Relaxed point defects in Y7Te8I5 (P1)

Each is one defect in a periodic cell, named by the atoms that it adds and removes. Nearby atoms may have rearranged, and its site needn't be the most stable one. Unless it was free, the lattice is the bulk crystal's, which may come from another functional.

Zr in place of one Y atom (I15Te24Y20Zr, charge -1, atomic moments summing to 1.2 μB), relaxed in r2SCAN+rVV10:
60
Lattice="6.7447 -3.9285 8.366 5.7976 -5.2781 -8.3982 9.6764 13.1631 -8.366" pbc="T T T"
I 15.471 5.9 -10.894
Te 11.606 7.691 -10.264
Te 10.628 0.294 -9.679
Y 13.556 1.176 -9.481
Y 10.749 10.437 -9.483
Te 16.435 2.123 -8.979
Y 19.364 3.048 -8.751
Y 9.662 3.006 -8.716
Te 12.56 3.896 -8.364
Te 9.704 13.124 -8.359
Y 15.445 4.868 -8.066
Te 18.351 5.752 -7.75
Te 8.682 5.743 -7.737
Y 11.585 6.63 -7.465
Te 7.717 -1.642 -7.066
Te 14.483 7.61 -7.082
I 13.522 0.195 -6.479
I 10.682 9.453 -6.476
Y 16.486 1.131 -6.074
Y 13.662 10.415 -6.07
Y 6.824 1.119 -6.044
I 19.353 2.003 -5.884
I 9.682 2.006 -5.837
Te 8.665 -5.378 -5.171
Te 5.736 3.812 -5.152
Te 15.427 3.842 -5.16
I 14.443 -3.523 -4.557
I 4.786 -3.511 -4.542
I 11.574 5.75 -4.528
Y 7.664 -2.642 -4.157
Y 14.466 6.606 -4.206
I 10.573 -1.71 -3.898
I 7.693 7.486 -3.899
I 17.38 7.536 -3.936
Te 6.728 0.087 -3.215
Te 16.363 0.086 -3.245
Te 13.537 9.361 -3.238
I 2.914 1.949 -2.502
I 12.559 1.991 -2.494
Y 8.71 -6.29 -2.268
Y 15.502 2.861 -2.27
Y 5.85 2.811 -2.239
Te 11.566 -5.437 -1.888
Te 8.686 3.755 -1.89
Te 7.655 -3.603 -1.256
Te 14.539 5.617 -1.314
Y 10.568 -2.74 -1.08
Te 3.958 -1.821 -0.62
Te 13.5 -1.835 -0.588
Zr 6.827 -0.797 -0.459
Te 9.625 -0.041 -0.043
Y 2.937 0.902 0.327
Y 12.493 0.906 0.327
Te 5.78 1.798 0.666
Y 11.587 -6.528 0.896
Y 8.652 2.636 0.899
Te 11.553 3.662 1.316
I 10.597 -3.739 1.927
I 6.828 -1.844 2.381
Y 11.528 2.608 4.179

Zr in place of one Y atom (I15Te24Y20Zr, atomic moments summing to 0.6 μB), relaxed in r2SCAN+rVV10:
60
Lattice="6.7447 -3.9285 8.366 5.7976 -5.2781 -8.3982 9.6764 13.1631 -8.366" pbc="T T T"
I 15.47 5.939 -10.877
Te 11.595 7.701 -10.251
Te 10.63 0.28 -9.697
Y 13.561 1.177 -9.5
Y 10.669 10.407 -9.461
Te 16.424 2.14 -8.968
Y 9.692 2.999 -8.717
Y 19.342 3.036 -8.722
Te 12.57 3.899 -8.378
Te 9.68 13.12 -8.332
Y 15.436 4.89 -8.057
Te 8.693 5.728 -7.739
Te 18.352 5.764 -7.741
Y 11.589 6.629 -7.451
Te 14.472 7.629 -7.057
Te 7.71 -1.642 -7.025
I 13.519 0.208 -6.483
I 10.627 9.432 -6.446
Y 16.489 1.15 -6.069
Y 6.833 1.101 -6.047
Y 13.58 10.416 -6.027
I 9.692 1.976 -5.852
I 19.35 2.011 -5.857
Te 5.75 3.806 -5.165
Te 15.425 3.84 -5.161
Te 8.645 -5.312 -5.146
I 14.438 -3.502 -4.563
I 4.902 -3.501 -4.508
I 11.563 5.719 -4.53
Zr 7.675 -2.638 -4.22
Y 14.446 6.587 -4.194
I 10.487 -1.759 -3.961
I 7.698 7.486 -3.914
I 17.364 7.513 -3.908
Te 6.736 0.011 -3.253
Te 16.372 0.082 -3.247
Te 13.49 9.324 -3.213
I 2.919 1.944 -2.491
I 12.559 1.981 -2.514
Y 8.725 -6.333 -2.293
Y 5.855 2.805 -2.279
Y 15.499 2.851 -2.271
Te 11.589 -5.452 -1.899
Te 8.687 3.743 -1.896
Te 7.7 -3.611 -1.388
Te 14.483 5.592 -1.297
Y 10.638 -2.755 -1.102
Te 3.856 -1.818 -0.579
Te 13.509 -1.829 -0.602
Y 6.775 -0.934 -0.361
Te 9.655 -0.04 -0.032
Y 12.534 0.919 0.306
Y 2.877 0.937 0.358
Te 5.786 1.803 0.639
Y 11.567 -6.526 0.888
Y 8.678 2.687 0.912
Te 11.57 3.66 1.302
I 10.588 -3.747 1.904
I 6.774 -1.922 2.527
Y 11.535 2.615 4.169

Zr in place of one Y atom (I15Te24Y20Zr, charge -3), relaxed in r2SCAN+rVV10:
60
Lattice="6.7447 -3.9285 8.366 5.7976 -5.2781 -8.3982 9.6764 13.1631 -8.366" pbc="T T T"
I 15.483 5.883 -10.874
Te 11.606 7.704 -10.252
Te 10.642 0.304 -9.662
Y 13.559 1.169 -9.456
Y 10.773 10.473 -9.441
Te 16.439 2.131 -8.971
Y 19.381 3.068 -8.763
Y 9.625 3.022 -8.734
Te 12.561 3.896 -8.358
Te 9.718 13.133 -8.343
Y 15.457 4.866 -8.024
Te 8.673 5.76 -7.728
Te 18.354 5.771 -7.731
Y 11.573 6.619 -7.472
Te 7.72 -1.641 -7.059
Te 14.464 7.616 -7.074
I 13.523 0.191 -6.469
I 10.679 9.452 -6.458
Y 16.482 1.1 -6.065
Y 6.827 1.107 -6.015
Y 13.659 10.428 -6.048
I 19.349 2.031 -5.878
I 9.684 2.025 -5.838
Te 8.665 -5.369 -5.152
Te 5.738 3.81 -5.136
Te 15.441 3.852 -5.144
I 4.789 -3.518 -4.529
I 14.448 -3.518 -4.546
I 11.583 5.752 -4.519
Y 14.477 6.619 -4.193
Y 7.672 -2.626 -4.142
I 10.587 -1.698 -3.876
I 7.708 7.489 -3.885
I 17.392 7.543 -3.915
Te 6.747 0.094 -3.185
Te 16.365 0.087 -3.24
Te 13.543 9.372 -3.226
I 2.93 1.938 -2.489
I 12.568 1.962 -2.485
Y 8.709 -6.234 -2.251
Y 15.503 2.869 -2.266
Y 5.869 2.815 -2.24
Te 11.568 -5.414 -1.865
Te 8.707 3.764 -1.897
Te 14.555 5.622 -1.297
Te 7.623 -3.583 -1.226
Y 10.525 -2.704 -1.039
Te 4.001 -1.856 -0.624
Te 13.502 -1.856 -0.579
Zr 6.814 -0.727 -0.434
Te 9.614 -0.044 -0.038
Y 2.994 0.863 0.35
Y 12.443 0.883 0.366
Te 5.77 1.864 0.693
Y 11.615 -6.538 0.9
Y 8.66 2.598 0.881
Te 11.566 3.672 1.319
I 10.599 -3.749 1.957
I 6.82 -1.8 2.411
Y 11.537 2.603 4.184

Zr in place of one Y atom (I15Te24Y20Zr, charge -2, atomic moments summing to 0.6 μB), relaxed in r2SCAN+rVV10:
60
Lattice="6.7447 -3.9285 8.366 5.7976 -5.2781 -8.3982 9.6764 13.1631 -8.366" pbc="T T T"
I 15.472 5.893 -10.885
Te 11.607 7.691 -10.265
Te 10.635 0.286 -9.666
Y 13.553 1.169 -9.47
Y 10.749 10.438 -9.471
Te 16.429 2.125 -8.977
Y 19.356 3.05 -8.771
Y 9.654 3 -8.735
Te 12.561 3.892 -8.364
Te 9.703 13.121 -8.357
Y 15.445 4.869 -8.04
Te 8.692 5.745 -7.735
Te 18.351 5.752 -7.743
Y 11.59 6.623 -7.47
Te 7.704 -1.639 -7.066
Te 14.475 7.617 -7.083
I 13.516 0.19 -6.471
I 10.681 9.45 -6.475
Y 16.483 1.124 -6.06
Y 13.663 10.422 -6.057
Y 6.823 1.119 -6.025
I 19.349 2.003 -5.888
I 9.683 2.007 -5.839
Te 8.661 -5.376 -5.163
Te 15.43 3.845 -5.157
Te 5.735 3.812 -5.146
I 14.441 -3.527 -4.56
I 4.783 -3.518 -4.538
I 11.578 5.746 -4.529
Y 14.472 6.609 -4.203
Y 7.663 -2.639 -4.145
I 10.577 -1.717 -3.891
I 7.695 7.483 -3.894
I 17.387 7.534 -3.928
Te 6.729 0.081 -3.212
Te 16.367 0.081 -3.241
Te 13.534 9.357 -3.236
I 2.919 1.939 -2.493
I 12.565 1.977 -2.482
Y 8.706 -6.284 -2.274
Y 15.502 2.856 -2.28
Y 5.852 2.801 -2.249
Te 11.567 -5.438 -1.888
Te 8.692 3.752 -1.896
Te 14.547 5.611 -1.303
Te 7.662 -3.605 -1.233
Y 10.569 -2.741 -1.065
Te 3.955 -1.814 -0.622
Te 13.497 -1.839 -0.594
Zr 6.827 -0.797 -0.477
Te 9.627 -0.041 -0.045
Y 2.937 0.907 0.359
Y 12.499 0.899 0.361
Te 5.786 1.799 0.669
Y 11.586 -6.532 0.895
Y 8.654 2.632 0.892
Te 11.545 3.664 1.309
I 10.595 -3.742 1.937
I 6.826 -1.838 2.389
Y 11.528 2.6 4.183

Zr in place of one Y atom (I30Te48Y41Zr, charge +1), relaxed in r2SCAN+rVV10:
120
Lattice="0.9471 1.3496 16.7642 9.6325 -13.1445 8.3446 9.6764 13.1631 -8.366" pbc="T T T"
Te 9.691 13.13 -8.334
I 7.701 7.507 -3.9
I 9.671 11.221 -2.49
Te 8.691 3.751 -1.884
Te 4.824 5.581 -1.287
Te 14.486 5.6 -1.301
Y 7.762 6.461 -1.092
Te 10.629 7.409 -0.577
Y 13.545 8.307 -0.304
Te 6.774 9.189 0.013
Y 2.89 0.927 0.284
Y 12.533 0.934 0.308
Y 9.639 10.153 0.332
Te 5.782 1.801 0.638
Te 15.451 1.822 0.644
Y 8.684 2.695 0.923
Te 11.576 3.665 1.303
I 7.714 5.489 1.925
Y 3.913 -2.767 2.329
Y 13.581 -2.779 2.307
Y 10.692 6.43 2.327
I 6.77 -1.918 2.545
I 16.45 -1.92 2.524
I 13.559 7.29 2.551
Te 12.512 -0.1 3.214
Te 9.622 9.115 3.232
Te 2.82 0.014 3.26
I 8.638 1.792 3.85
I 18.434 1.795 3.886
Y 11.538 2.639 4.176
I 4.671 3.528 4.427
I 7.682 -5.646 4.452
I 14.458 3.572 4.461
Te 3.814 -3.836 5.143
Te 13.469 -3.839 5.132
Te 10.576 5.375 5.152
I 9.65 -1.945 5.861
I 6.76 7.261 5.882
Y 2.93 -1.106 6.133
Y 12.594 -1.076 6.106
Y 9.703 8.135 6.124
Te 8.692 -9.398 6.489
Te 5.762 -0.17 6.484
Te 15.438 -0.163 6.479
Te 12.548 9.046 6.509
Te 1.892 1.691 6.946
Te 11.569 1.662 7.076
Te 8.685 10.876 7.095
Y 7.738 -6.683 7.26
Y 4.861 2.535 7.291
Y 14.502 2.54 7.276
Y 11.615 11.749 7.289
Te 10.614 -5.764 7.774
Te 7.712 3.468 7.786
Te 17.376 3.487 7.789
Y 13.536 -4.843 8.031
Y 10.643 4.377 8.056
Te 6.753 -3.965 8.368
Te 3.855 5.243 8.371
Te 13.52 5.272 8.385
Y 9.63 -2.995 8.668
Y 6.741 6.223 8.702
Te 2.87 -2.11 9.023
Te 12.533 -2.122 9.007
Te 9.638 7.103 9.028
Y 8.649 -10.46 9.27
Y 5.774 -1.239 9.304
Y 15.427 -1.223 9.287
Y 12.528 7.998 9.319
Te 8.663 -0.273 9.681
Te 18.323 -0.254 9.668
Te 11.576 -9.519 9.783
I 7.713 -7.673 10.295
I 4.795 1.561 10.286
I 14.466 1.573 10.292
I 11.577 10.811 10.325
Y 10.673 -6.695 10.667
Y 7.784 2.496 10.702
Y 17.432 2.501 10.695
I 13.536 -5.876 10.905
I 10.64 3.358 10.918
Te 9.591 -4.051 11.589
Te 6.708 5.175 11.607
Te 16.387 5.194 11.604
I 5.737 -2.157 12.218
I 15.395 -2.142 12.207
I 12.505 7.086 12.238
Zr 11.51 -10.513 12.521
Y 18.283 -1.292 12.538
Y 8.624 -1.296 12.554
Y 15.395 7.925 12.563
I 1.885 -0.369 12.847
I 11.537 -0.382 12.831
Te 10.598 -7.897 13.466
Te 7.655 1.434 13.528
Te 17.332 1.452 13.523
I 6.765 -5.915 14.23
I 13.519 3.341 14.259
I 3.838 3.357 14.269
Y 9.691 -5.041 14.473
Y 6.799 4.203 14.501
Y 16.452 4.21 14.494
Te 12.521 -4.133 14.846
Te 8.676 -2.304 15.445
Y 11.609 -1.411 15.642
Te 4.808 -0.469 16.189
Te 14.47 -0.464 16.162
Y 10.605 -8.777 16.436
Y 7.74 0.419 16.428
Y 17.381 0.437 16.423
Te 10.61 1.309 16.76
Y 6.705 -6.921 17.065
Te 9.621 -6.055 17.373
Y 12.519 -5.162 17.67
Te 15.408 -4.197 18.047
Te 5.745 -4.18 18.067
I 11.553 -2.372 18.66
I 10.641 -9.829 19.258
I 12.481 -6.085 20.584
Y 15.374 -5.227 20.921

Zr in place of one Y atom (I15Te24Y20Zr, atomic moments summing to 0.6 μB), relaxed in HSE06:
60
Lattice="6.7447 -3.9285 8.366 5.7976 -5.2781 -8.3982 9.6764 13.1631 -8.366" pbc="T T T"
I 15.483 5.946 -10.846
Te 11.593 7.695 -10.246
Te 10.636 0.288 -9.71
Y 13.555 1.175 -9.499
Y 10.663 10.399 -9.461
Te 16.411 2.147 -8.961
Y 9.688 2.999 -8.733
Y 19.338 3.037 -8.737
Te 12.569 3.896 -8.374
Te 9.683 13.112 -8.328
Y 15.44 4.886 -8.04
Te 18.36 5.754 -7.752
Te 8.705 5.717 -7.747
Y 11.592 6.63 -7.455
Te 7.714 -1.649 -7.006
Te 14.466 7.62 -7.046
I 13.524 0.204 -6.496
I 10.632 9.439 -6.452
Y 6.833 1.099 -6.055
Y 16.482 1.15 -6.078
Y 13.576 10.419 -6.033
I 9.684 1.975 -5.878
I 19.338 2.004 -5.881
Te 5.747 3.799 -5.156
Te 8.636 -5.316 -5.135
Te 15.421 3.831 -5.149
I 14.444 -3.491 -4.573
I 4.922 -3.479 -4.51
I 11.567 5.733 -4.54
Zr 7.675 -2.638 -4.218
Y 14.443 6.583 -4.194
I 10.461 -1.766 -3.959
I 7.682 7.479 -3.906
I 17.344 7.5 -3.901
Te 6.743 0.017 -3.268
Te 16.379 0.089 -3.257
Te 13.495 9.326 -3.224
I 2.934 1.949 -2.46
I 12.578 1.987 -2.479
Y 8.73 -6.334 -2.285
Y 5.862 2.803 -2.271
Y 15.507 2.852 -2.261
Te 11.579 -5.449 -1.893
Te 8.684 3.747 -1.884
Te 7.704 -3.607 -1.406
Te 14.483 5.598 -1.307
Y 10.632 -2.754 -1.107
Te 3.842 -1.809 -0.57
Te 13.498 -1.815 -0.589
Y 6.772 -0.932 -0.384
Te 9.658 -0.042 -0.025
Y 12.536 0.92 0.326
Y 2.881 0.937 0.379
Te 5.799 1.796 0.63
Y 11.574 -6.527 0.887
Y 8.684 2.683 0.909
Te 11.566 3.656 1.31
I 10.599 -3.739 1.89
I 6.764 -1.926 2.493
Y 11.532 2.615 4.166

Zr in place of one Y atom (I15Te24Y20Zr, charge -1), relaxed in HSE06:
60
Lattice="6.7447 -3.9285 8.366 5.7976 -5.2781 -8.3982 9.6764 13.1631 -8.366" pbc="T T T"
I 15.474 5.956 -10.855
Te 11.583 7.717 -10.248
Te 10.64 0.287 -9.711
Y 13.548 1.18 -9.495
Y 10.663 10.43 -9.453
Te 16.401 2.168 -8.962
Y 19.331 3.075 -8.766
Y 9.677 2.996 -8.744
Te 12.567 3.908 -8.38
Te 9.675 13.129 -8.335
Y 15.442 4.917 -8.035
Te 18.357 5.78 -7.765
Te 8.705 5.723 -7.749
Y 11.591 6.641 -7.464
Te 14.452 7.646 -7.052
Te 7.695 -1.626 -7.046
I 13.523 0.216 -6.496
I 10.626 9.45 -6.453
Y 16.483 1.159 -6.079
Y 6.829 1.062 -6.032
Y 13.559 10.493 -6.027
I 9.678 1.988 -5.882
I 19.333 2.018 -5.901
Te 5.75 3.809 -5.163
Te 15.413 3.849 -5.152
Te 8.622 -5.284 -5.131
I 14.443 -3.482 -4.576
I 4.922 -3.469 -4.529
I 11.564 5.74 -4.548
Zr 7.672 -2.609 -4.23
Y 14.434 6.622 -4.194
I 10.46 -1.754 -3.967
I 7.68 7.486 -3.903
I 17.34 7.509 -3.905
Te 6.74 0.021 -3.273
Te 16.382 0.099 -3.263
Te 13.482 9.343 -3.23
I 2.947 1.933 -2.452
I 12.575 2.012 -2.467
Y 8.717 -6.279 -2.322
Y 5.87 2.765 -2.293
Y 15.5 2.868 -2.263
Te 11.582 -5.436 -1.923
Te 8.685 3.76 -1.891
Te 7.712 -3.603 -1.391
Te 14.489 5.613 -1.306
Y 10.624 -2.748 -1.11
Te 3.826 -1.785 -0.591
Te 13.492 -1.804 -0.592
Y 6.766 -0.936 -0.45
Te 9.657 -0.03 -0.039
Y 12.533 0.911 0.347
Y 2.875 0.967 0.439
Te 5.803 1.803 0.636
Y 11.575 -6.503 0.862
Y 8.675 2.681 0.897
Te 11.554 3.67 1.308
I 10.581 -3.728 1.884
I 6.748 -1.895 2.473
Y 11.535 2.601 4.16
